Relaxed structures from a DFT study of interstitial O in amorphous In-Ga-Zn oxide (In:Ga:Zn = 3:1:2)

They can include metastable forms and reference structures, such as a clean host or a free molecule. Learned potentials proposed many of the starting structures, and made any amorphous part.

A periodic cell (Ga12In36O97Zn24, charge -2), relaxed in r2SCAN:
169
Lattice="12.8884 0 0 0 12.8884 0 0 0 12.8884" pbc="T T T"
In 10.536 2.012 0.045
In 1.335 5.631 0.121
In 0.564 12.362 0.132
O 9.749 10.294 0.217
In 9.154 5.024 0.288
O 9.07 0.323 0.355
O 10.504 6.889 0.376
O 12.664 9.818 0.418
In 6.425 3.03 0.531
O 4.335 2.827 0.591
O 8.576 2.835 0.802
O 4.757 10.459 1.098
O 1.965 0.983 1.166
O 0.439 7.237 1.205
In 0.458 2.538 1.371
Zn 11.189 10.761 1.388
Ga 5.644 12.291 1.391
O 7.932 7.609 1.48
In 6.353 9.119 1.451
O 5.03 7.34 1.571
In 1.395 9.085 1.608
O 7.326 11.379 1.607
O 0.262 4.637 1.675
Zn 6.525 6.04 1.693
Ga 8.387 1.336 1.923
O 12.316 12.362 1.887
O 6.54 1.137 2.025
O 2.106 11.015 2.041
In 11.715 6.105 2.102
O 11.216 2.273 2.167
O 6.071 4.23 2.292
O 9.768 5.197 2.301
Zn 4.201 3.621 2.41
O 3.002 5.091 2.67
Zn 2.885 1.016 2.887
O 4.57 12.45 2.926
O 2.797 8.536 3.142
In 3.925 10.418 3.145
O 10.464 10.893 3.193
O 9.179 0.375 3.264
Zn 11.131 0.525 3.268
In 9.006 7.029 3.332
O 11.009 7.63 3.333
O 1.154 2.489 3.38
O 5.95 9.675 3.402
In 8.42 11.108 3.426
In 0.723 11.751 3.493
O 8.333 2.963 3.61
In 3.791 6.721 3.614
O 0.193 9.697 3.627
In 10.33 3.68 3.747
O 7.057 6.382 3.746
O 4.135 2.234 3.845
In 1.259 4.601 3.759
In 5.706 0.825 4.118
O 12.071 4.927 4.077
In 6.909 4.262 4.294
O 8.677 9.058 4.255
O 2.226 0.018 4.442
In 11.064 9.43 4.499
O 1.728 6.562 4.698
O 12.386 0.111 4.788
In 6.67 8.371 4.79
O 7.286 12.21 4.77
Zn 8.464 1.407 4.895
In 1.498 8.755 4.972
O 5.045 4.681 5.064
O 9.706 5.763 5.09
Zn 11.537 6.434 5.135
O 10.239 2.114 5.241
O 3.491 10.256 5.231
O 4.731 7.455 5.335
In 1.011 1.789 5.358
O 6.674 1.916 5.637
Zn 3.815 3.286 5.624
O 1.948 3.865 5.668
O 12.053 8.085 5.899
O 1.063 10.598 6.238
In 2.937 11.997 6.277
O 7.215 7.258 6.442
Ga 6.635 11.548 6.373
O 5.113 12.642 6.391
Zn 4.164 8.942 6.504
O 6.334 9.767 6.452
O 10.817 10.518 6.484
O 12.542 2.808 6.727
O 7.501 4.644 6.67
In 5.648 5.829 6.735
In 2.048 5.951 6.687
Zn 8.818 6.207 6.685
In 12.573 12.095 6.782
Ga 10.842 2.175 6.941
O 2.211 8.128 6.892
O 1.5 0.556 7.003
Ga 5.664 1.407 7.216
O 3.996 2.143 7.202
Zn 10.917 8.666 7.387
Zn 9.704 11.776 7.447
O 3.817 5.383 7.545
O 11.043 0.455 7.665
O 7.822 12.056 7.689
O 0.395 5.539 7.882
In 1.001 9.407 8.026
O 9.753 3.123 8.052
Ga 7.981 3.631 8.11
O 9.334 7.688 8.087
In 7.027 8.49 8.074
Ga 0.348 3.713 8.162
O 6.705 2.363 8.444
O 4.636 8.99 8.42
O 3.032 11.781 8.462
O 12.814 11.146 8.725
In 2.811 1.216 8.802
O 6.15 6.602 8.821
O 12.224 8.466 8.892
O 1.965 3.291 8.963
Zn 3.298 4.69 9.293
Ga 3.744 10.336 9.336
Zn 12.666 6.523 9.442
Zn 4.389 7.253 9.362
O 10.01 11.555 9.436
O 4.968 0.792 9.452
O 12.223 3.167 9.631
Zn 8.05 11.358 9.552
O 0.741 0.724 9.731
O 10.88 5.819 9.695
O 7.496 9.545 9.686
In 11.471 0.377 9.846
O 8.17 4.437 9.766
O 2.736 6.522 9.794
O 2.089 9.578 9.836
Ga 9.713 7.181 9.859
Ga 5.668 2.43 10.037
In 10.274 3.828 10.089
In 11.434 10.216 10.119
Zn 1.26 11.731 10.143
O 4.936 4.129 10.38
In 6.69 5.686 10.714
O 10.031 1.623 10.777
O 4.748 10.63 10.836
In 0.907 2.46 10.899
Zn 2.077 7.935 10.918
Zn 5.508 12.499 10.93
O 3.023 1.941 10.976
O 10.523 8.558 10.985
Zn 6.147 9.233 11.023
O 8.398 6.941 11.117
O 7.516 12.149 11.249
O 0.449 6.844 11.316
O 12.169 11.801 11.295
Zn 8.283 1.068 11.412
O 5.328 7.46 11.361
O 6.718 2.146 11.505
O 2.169 11.816 11.859
Zn 3.551 3.788 11.973
O 10.607 4.001 12.174
In 12.054 8.018 12.445
O 12.56 1.494 12.528
O 1.506 3.656 12.45
O 7.274 9.642 12.522
Zn 3.526 10.648 12.52
O 3.342 5.679 12.611
In 8.96 8.346 12.629
Zn 3.387 1.107 12.701
O 2.805 8.601 12.687
O 4.929 12.859 12.718
O 7.08 5.084 12.763
Ga 4.16 7.278 12.81
Ga 8.3 11.408 12.851

A periodic cell (Ga12In36O97Zn24, charge -2), relaxed in HSE06:
169
Lattice="12.8884 0 0 0 12.8884 0 0 0 12.8884" pbc="T T T"
In 10.553 2.009 0.046
In 1.292 5.63 0.075
In 0.547 12.39 0.115
O 9.726 10.26 0.219
O 9.106 0.271 0.329
In 9.179 5.004 0.315
O 10.492 6.877 0.361
O 12.642 9.792 0.422
In 6.461 3.029 0.542
O 4.373 2.829 0.587
O 8.6 2.78 0.844
O 4.748 10.453 1.101
O 1.969 1.002 1.18
O 0.434 7.236 1.187
In 0.475 2.549 1.386
In 6.323 9.095 1.441
Zn 11.176 10.755 1.376
Ga 5.622 12.261 1.382
O 7.924 7.614 1.475
O 5.002 7.332 1.585
In 1.381 9.096 1.588
O 7.325 11.396 1.595
O 0.273 4.646 1.673
Zn 6.525 6.054 1.671
Ga 8.386 1.206 1.845
O 12.319 12.35 1.873
O 6.546 1.123 2.008
O 2.103 11.01 2.046
In 11.729 6.122 2.104
O 11.235 2.26 2.163
O 6.09 4.241 2.283
O 9.797 5.211 2.302
Zn 4.228 3.621 2.409
O 3.04 5.069 2.772
Zn 2.917 0.979 2.891
O 4.571 12.447 2.923
O 2.737 8.565 3.149
In 3.91 10.42 3.151
O 10.427 10.921 3.18
O 9.143 0.41 3.298
Zn 11.114 0.502 3.276
In 9.014 7.053 3.328
O 11.007 7.668 3.29
O 1.133 2.51 3.409
O 5.905 9.621 3.379
In 8.391 11.092 3.421
In 0.728 11.765 3.478
In 3.751 6.787 3.563
O 0.168 9.739 3.632
O 8.368 3.088 3.697
In 10.374 3.665 3.703
O 7.064 6.414 3.728
O 4.17 2.209 3.831
In 1.26 4.605 3.774
In 5.751 0.812 4.085
O 12.066 4.942 4.064
O 8.654 9.067 4.235
In 6.924 4.347 4.27
O 2.215 0.02 4.446
In 11.05 9.459 4.471
O 1.679 6.575 4.686
O 7.18 12.118 4.711
O 12.393 0.102 4.787
In 6.652 8.36 4.785
Zn 8.492 1.522 4.898
In 1.417 8.748 4.976
O 9.699 5.886 5.095
Zn 11.536 6.466 5.109
O 10.297 2.138 5.239
O 5.126 4.596 5.176
O 3.496 10.288 5.227
O 4.713 7.424 5.288
In 1.003 1.779 5.36
Zn 3.829 3.221 5.591
O 6.703 1.815 5.656
O 1.987 3.886 5.676
O 12.063 8.124 5.857
O 1.07 10.604 6.253
In 2.938 11.999 6.289
O 7.178 7.257 6.444
O 6.316 9.743 6.44
O 10.825 10.534 6.449
Ga 6.608 11.524 6.359
Zn 4.135 8.917 6.452
O 5.098 12.609 6.477
In 2.063 5.952 6.648
O 12.571 2.807 6.749
Zn 8.815 6.245 6.708
O 7.554 4.669 6.752
In 5.684 5.793 6.773
In 12.585 12.095 6.778
Ga 10.868 2.183 6.948
O 2.18 8.132 6.866
O 1.517 0.559 6.998
Ga 5.684 1.38 7.234
O 4.03 2.146 7.221
Zn 10.922 8.692 7.357
Zn 9.716 11.783 7.427
O 3.826 5.579 7.623
O 7.829 12.015 7.65
O 11.06 0.453 7.657
O 0.445 5.551 7.882
In 1 9.414 8.022
O 9.777 3.1 8.083
O 9.334 7.734 8.078
In 6.984 8.492 8.065
Ga 8.008 3.622 8.159
Ga 0.38 3.731 8.167
O 4.596 8.978 8.384
O 6.727 2.349 8.458
O 3.003 11.788 8.5
O 12.813 11.15 8.723
In 2.837 1.233 8.808
O 6.159 6.609 8.844
O 1.995 3.279 8.941
O 12.221 8.481 8.865
Zn 4.322 7.198 9.209
Zn 3.304 4.675 9.303
Ga 3.733 10.32 9.328
Zn 12.642 6.527 9.424
O 10.016 11.535 9.416
O 4.976 0.806 9.483
Zn 8.054 11.335 9.524
O 0.692 0.747 9.723
O 12.267 3.271 9.663
O 10.851 5.841 9.674
O 7.441 9.549 9.665
In 11.458 0.342 9.841
O 8.18 4.414 9.819
Ga 9.708 7.22 9.843
O 2.086 9.55 9.815
O 2.781 6.469 9.944
Ga 5.703 2.43 10.056
In 10.297 3.848 10.098
In 11.447 10.215 10.111
Zn 1.276 11.767 10.111
O 4.945 4.11 10.397
In 6.7 5.71 10.728
O 10.066 1.613 10.785
O 4.734 10.609 10.826
In 0.899 2.459 10.899
Zn 2.067 7.94 10.93
Zn 5.507 12.477 10.933
O 2.985 1.924 10.975
O 10.535 8.571 10.978
Zn 6.128 9.192 11.024
O 8.386 6.987 11.087
O 7.526 12.134 11.231
O 0.42 6.858 11.311
O 12.146 11.794 11.297
Zn 8.308 1.046 11.395
O 5.367 7.424 11.434
O 6.746 2.13 11.527
O 2.128 11.798 11.861
Zn 3.553 3.803 11.999
O 10.596 3.985 12.179
O 1.498 3.661 12.438
In 12.03 8.013 12.448
O 12.57 1.507 12.55
O 7.255 9.63 12.529
Zn 3.516 10.649 12.511
In 8.943 8.329 12.628
Zn 3.395 1.127 12.705
O 3.313 5.661 12.715
O 2.802 8.596 12.697
O 4.907 12.836 12.716
O 7.133 5.072 12.769
Ga 4.141 7.257 12.81
Ga 8.28 11.361 12.828
